Relaxed surfaces of BaRh2Bi2 (P21/m)

Miller indices refer to the conventional cell with roughly a = 4.9 Å, b = 4.7 Å, c = 10.8 Å, beta = 89.0°. A slab's termination, or an adsorbate's site, needn't be the most stable one. Unless it was free, the lattice is the bulk crystal's, which may come from another functional.

A (100) slab (4 Ba, 8 Bi and 8 Rh atoms), relaxed in RPBE with the first 10 atoms held:
20
Lattice="4.8979 0 0 0 10.8074 0 0 0 23.7061" pbc="T T F"
Rh 1.224 10.803 10.281
Ba 3.673 2.68 10.538
Bi 1.224 5.434 10.59
Rh 3.673 6.799 10.668
Bi 3.673 9.605 10.806
Bi 1.224 1.203 12.9
Rh 1.224 4.009 13.038
Bi 3.673 5.373 13.116
Ba 1.224 8.127 13.168
Rh 3.673 0.005 13.425
Bi 1.224 1.381 7.875
Bi 3.673 5.477 8.038
Rh 1.224 4.171 8.212
Ba 1.224 8.337 8.259
Rh 3.673 0.281 8.581
Rh 1.224 10.527 15.125
Ba 3.673 2.47 15.447
Rh 3.673 6.636 15.495
Bi 1.224 5.331 15.668
Bi 3.673 9.426 15.831

A (100) slab (4 Ba, 8 Bi and 8 Rh atoms), relaxed in RPBE with the first 10 atoms held:
20
Lattice="4.8979 0 0 0 10.8074 0 0 0 23.7061" pbc="T T F"
Bi 1.224 1.381 6.625
Bi 3.673 5.477 6.788
Rh 1.224 4.171 6.962
Ba 1.224 8.337 7.009
Rh 3.673 0.281 7.331
Rh 1.224 10.803 9.031
Ba 3.673 2.68 9.288
Bi 1.224 5.434 9.34
Rh 3.673 6.799 9.418
Bi 3.673 9.605 9.556
Bi 1.224 1.275 11.625
Rh 1.224 4.085 11.91
Bi 3.673 5.394 11.864
Ba 1.224 8.174 11.968
Rh 3.673 0.037 12.146
Rh 1.224 10.606 13.853
Ba 3.673 2.52 14.208
Rh 3.673 6.7 14.239
Bi 1.224 5.41 14.474
Bi 3.673 9.498 14.576

A (100) slab with H added as an adsorbate (8 Ba, 16 Bi, 1 H and 16 Rh atoms), relaxed in RPBE with the first 20 atoms held:
41
Lattice="9.7958 0 0 0 10.8074 0 0 0 23.7061" pbc="T T F"
Bi 1.224 1.381 6.625
Bi 6.122 1.381 6.625
Bi 3.673 5.477 6.788
Bi 8.571 5.477 6.788
Rh 1.224 4.171 6.962
Rh 6.122 4.171 6.962
Ba 1.224 8.337 7.009
Ba 6.122 8.337 7.009
Rh 3.673 0.281 7.331
Rh 8.571 0.281 7.331
Rh 1.224 10.803 9.031
Rh 6.122 10.803 9.031
Ba 3.673 2.68 9.288
Ba 8.571 2.68 9.288
Bi 1.224 5.434 9.34
Bi 6.122 5.434 9.34
Rh 3.673 6.799 9.418
Rh 8.571 6.799 9.418
Bi 3.673 9.605 9.556
Bi 8.571 9.605 9.556
Bi 1.226 1.273 11.646
Bi 6.111 1.288 11.641
Rh 1.228 4.089 11.907
Rh 6.124 4.099 11.897
Bi 3.678 5.4 11.872
Bi 8.572 5.399 11.871
Ba 1.227 8.154 11.925
Ba 6.119 8.2 11.967
Rh 8.565 0.047 12.127
Rh 3.651 0.027 12.165
Rh 6.138 10.643 13.886
Rh 1.273 10.785 14.036
Rh 3.679 6.733 14.236
Rh 8.594 6.739 14.225
Ba 3.638 2.521 14.293
Ba 8.632 2.508 14.297
Bi 1.239 5.424 14.473
Bi 6.137 5.416 14.454
Bi 8.596 9.534 14.541
Bi 3.687 9.537 14.589
H 0.916 0.667 15.472

A (100) slab with H added as an adsorbate (8 Ba, 16 Bi, 1 H and 16 Rh atoms), relaxed in RPBE with the first 20 atoms held:
41
Lattice="9.7958 0 0 0 10.8074 0 0 0 23.7061" pbc="T T F"
Bi 1.224 1.381 6.625
Bi 6.122 1.381 6.625
Bi 3.673 5.477 6.788
Bi 8.571 5.477 6.788
Rh 1.224 4.171 6.962
Rh 6.122 4.171 6.962
Ba 1.224 8.337 7.009
Ba 6.122 8.337 7.009
Rh 3.673 0.281 7.331
Rh 8.571 0.281 7.331
Rh 1.224 10.803 9.031
Rh 6.122 10.803 9.031
Ba 3.673 2.68 9.288
Ba 8.571 2.68 9.288
Bi 1.224 5.434 9.34
Bi 6.122 5.434 9.34
Rh 3.673 6.799 9.418
Rh 8.571 6.799 9.418
Bi 3.673 9.605 9.556
Bi 8.571 9.605 9.556
Bi 1.224 1.211 11.599
Bi 6.122 1.257 11.631
Rh 6.122 4.059 11.878
Bi 3.681 5.388 11.855
Bi 8.564 5.388 11.855
Ba 1.224 8.175 11.933
Rh 1.224 4.036 12.027
Ba 6.122 8.177 11.961
Rh 3.682 0.015 12.159
Rh 8.563 0.015 12.159
H 1.224 3.4 13.533
Rh 1.224 10.585 13.849
Rh 6.122 10.581 13.866
Ba 3.705 2.531 14.209
Ba 8.539 2.531 14.209
Rh 3.705 6.73 14.208
Rh 8.539 6.73 14.208
Bi 6.122 5.373 14.469
Bi 1.224 5.65 14.602
Bi 3.657 9.506 14.604
Bi 8.587 9.506 14.604

A (100) slab with H added as an adsorbate (8 Ba, 16 Bi, 1 H and 16 Rh atoms), relaxed in RPBE with the first 20 atoms held:
41
Lattice="9.7958 0 0 0 10.8074 0 0 0 23.7061" pbc="T T F"
Bi 1.224 1.381 6.625
Bi 6.122 1.381 6.625
Bi 3.673 5.477 6.788
Bi 8.571 5.477 6.788
Rh 1.224 4.171 6.962
Rh 6.122 4.171 6.962
Ba 1.224 8.337 7.009
Ba 6.122 8.337 7.009
Rh 3.673 0.281 7.331
Rh 8.571 0.281 7.331
Rh 1.224 10.803 9.031
Rh 6.122 10.803 9.031
Ba 3.673 2.68 9.288
Ba 8.571 2.68 9.288
Bi 1.224 5.434 9.34
Bi 6.122 5.434 9.34
Rh 3.673 6.799 9.418
Rh 8.571 6.799 9.418
Bi 3.673 9.605 9.556
Bi 8.571 9.605 9.556
Bi 1.229 1.282 11.618
Bi 6.118 1.282 11.618
Rh 1.239 4.093 11.904
Rh 6.108 4.093 11.904
Bi 3.673 5.408 11.895
Bi 8.571 5.412 11.863
Ba 1.216 8.182 11.984
Ba 6.131 8.182 11.984
Rh 8.571 0.046 12.13
Rh 3.673 0.056 12.119
Rh 1.224 10.617 13.846
Rh 6.123 10.617 13.846
Ba 8.571 2.497 14.225
Rh 8.571 6.796 14.209
Ba 3.673 2.5 14.25
Rh 3.673 6.552 14.38
Bi 1.121 5.36 14.469
Bi 6.226 5.36 14.469
Bi 3.673 9.453 14.525
Bi 8.571 9.553 14.604
H 3.673 5.182 15.25

A (100) slab with S added as an adsorbate (8 Ba, 16 Bi, 16 Rh and 1 S atoms), relaxed in RPBE with the first 20 atoms held:
41
Lattice="9.7958 0 0 0 10.8074 0 0 0 23.7061" pbc="T T F"
Bi 1.224 1.381 6.625
Bi 6.122 1.381 6.625
Bi 3.673 5.477 6.788
Bi 8.571 5.477 6.788
Rh 1.224 4.171 6.962
Rh 6.122 4.171 6.962
Ba 1.224 8.337 7.009
Ba 6.122 8.337 7.009
Rh 3.673 0.281 7.331
Rh 8.571 0.281 7.331
Rh 1.224 10.803 9.031
Rh 6.122 10.803 9.031
Ba 3.673 2.68 9.288
Ba 8.571 2.68 9.288
Bi 1.224 5.434 9.34
Bi 6.122 5.434 9.34
Rh 3.673 6.799 9.418
Rh 8.571 6.799 9.418
Bi 3.673 9.605 9.556
Bi 8.571 9.605 9.556
Bi 1.224 1.276 11.702
Bi 6.122 1.311 11.671
Rh 1.224 4.104 11.891
Rh 6.122 4.104 11.884
Bi 3.674 5.395 11.865
Bi 8.571 5.395 11.865
Ba 1.224 8.17 11.889
Ba 6.122 8.186 11.934
Rh 3.685 0.032 12.12
Rh 8.56 0.032 12.12
Rh 6.122 10.597 13.86
Rh 1.224 10.756 14.064
Rh 3.676 6.722 14.225
Rh 8.569 6.722 14.225
Bi 6.122 5.419 14.439
Bi 1.224 5.459 14.436
Ba 3.596 2.559 14.504
Ba 8.649 2.559 14.504
Bi 3.663 9.486 14.508
Bi 8.582 9.486 14.508
S 1.224 1.383 15.914

A (100) slab with S added as an adsorbate (8 Ba, 16 Bi, 16 Rh and 1 S atoms), relaxed in RPBE with the first 20 atoms held:
41
Lattice="9.7958 0 0 0 10.8074 0 0 0 23.7061" pbc="T T F"
Bi 1.224 1.381 6.625
Bi 6.122 1.381 6.625
Bi 3.673 5.477 6.788
Bi 8.571 5.477 6.788
Rh 1.224 4.171 6.962
Rh 6.122 4.171 6.962
Ba 1.224 8.337 7.009
Ba 6.122 8.337 7.009
Rh 3.673 0.281 7.331
Rh 8.571 0.281 7.331
Rh 1.224 10.803 9.031
Rh 6.122 10.803 9.031
Ba 3.673 2.68 9.288
Ba 8.571 2.68 9.288
Bi 1.224 5.434 9.34
Bi 6.122 5.434 9.34
Rh 3.673 6.799 9.418
Rh 8.571 6.799 9.418
Bi 3.673 9.605 9.556
Bi 8.571 9.605 9.556
Bi 6.086 1.305 11.604
Bi 1.215 1.27 11.663
Rh 1.211 4.076 11.917
Rh 6.126 4.092 11.87
Bi 3.662 5.38 11.872
Bi 8.574 5.401 11.861
Ba 6.112 8.165 11.917
Ba 1.248 8.227 12.031
Rh 8.553 0 12.08
Rh 3.662 0.039 12.175
Rh 6.117 10.637 13.811
Rh 0.921 0.018 14.036
Rh 3.672 6.682 14.247
Rh 8.553 6.694 14.236
Ba 8.599 2.493 14.301
Ba 3.656 2.523 14.381
Bi 1.208 5.422 14.469
Bi 6.117 5.371 14.453
Bi 8.452 9.455 14.544
Bi 3.797 9.469 14.589
S 2.145 0.307 15.956

A (100) slab with S added as an adsorbate (8 Ba, 16 Bi, 16 Rh and 1 S atoms), relaxed in RPBE with the first 20 atoms held:
41
Lattice="9.7958 0 0 0 10.8074 0 0 0 23.7061" pbc="T T F"
Bi 1.224 1.381 6.625
Bi 6.122 1.381 6.625
Bi 3.673 5.477 6.788
Bi 8.571 5.477 6.788
Rh 1.224 4.171 6.962
Rh 6.122 4.171 6.962
Ba 1.224 8.337 7.009
Ba 6.122 8.337 7.009
Rh 3.673 0.281 7.331
Rh 8.571 0.281 7.331
Rh 1.224 10.803 9.031
Rh 6.122 10.803 9.031
Ba 3.673 2.68 9.288
Ba 8.571 2.68 9.288
Bi 1.224 5.434 9.34
Bi 6.122 5.434 9.34
Rh 3.673 6.799 9.418
Rh 8.571 6.799 9.418
Bi 3.673 9.605 9.556
Bi 8.571 9.605 9.556
Bi 1.224 1.28 11.632
Bi 6.122 1.274 11.677
Rh 6.122 4.054 11.846
Rh 1.224 4.114 11.928
Bi 3.684 5.386 11.869
Bi 8.561 5.386 11.869
Ba 1.224 8.174 11.906
Ba 6.122 8.165 11.949
Rh 3.678 0.019 12.127
Rh 8.567 0.019 12.127
Rh 1.224 10.538 13.809
Rh 6.122 10.527 13.847
Rh 3.77 6.681 14.249
Rh 8.474 6.681 14.249
Ba 3.513 2.49 14.449
Ba 8.732 2.49 14.449
Bi 6.122 5.268 14.406
Bi 1.224 5.516 14.454
Bi 3.657 9.453 14.538
Bi 8.588 9.453 14.538
S 1.224 3.556 16.17

A (100) slab (8 Ba, 16 Bi and 16 Rh atoms), relaxed in RPBE with the first 20 atoms held:
40
Lattice="9.7958 0 0 0 10.8074 0 0 0 23.7061" pbc="T T F"
Bi 1.224 1.381 6.625
Bi 6.122 1.381 6.625
Bi 3.673 5.477 6.788
Bi 8.571 5.477 6.788
Rh 1.224 4.171 6.962
Rh 6.122 4.171 6.962
Ba 1.224 8.337 7.009
Ba 6.122 8.337 7.009
Rh 3.673 0.281 7.331
Rh 8.571 0.281 7.331
Rh 1.224 10.803 9.031
Rh 6.122 10.803 9.031
Ba 3.673 2.68 9.288
Ba 8.571 2.68 9.288
Bi 1.224 5.434 9.34
Bi 6.122 5.434 9.34
Rh 3.673 6.799 9.418
Rh 8.571 6.799 9.418
Bi 3.673 9.605 9.556
Bi 8.571 9.605 9.556
Bi 1.224 1.275 11.629
Bi 6.122 1.27 11.632
Rh 1.224 4.09 11.916
Rh 6.122 4.083 11.9
Bi 3.675 5.405 11.87
Bi 8.57 5.405 11.87
Ba 1.224 8.177 11.966
Ba 6.122 8.174 11.972
Rh 3.674 0.038 12.144
Rh 8.571 0.038 12.144
Rh 1.224 10.602 13.856
Rh 6.122 10.598 13.86
Ba 3.671 2.516 14.217
Ba 8.574 2.516 14.217
Rh 3.682 6.702 14.25
Rh 8.562 6.702 14.25
Bi 1.224 5.41 14.475
Bi 6.122 5.38 14.475
Bi 3.668 9.505 14.578
Bi 8.577 9.505 14.578
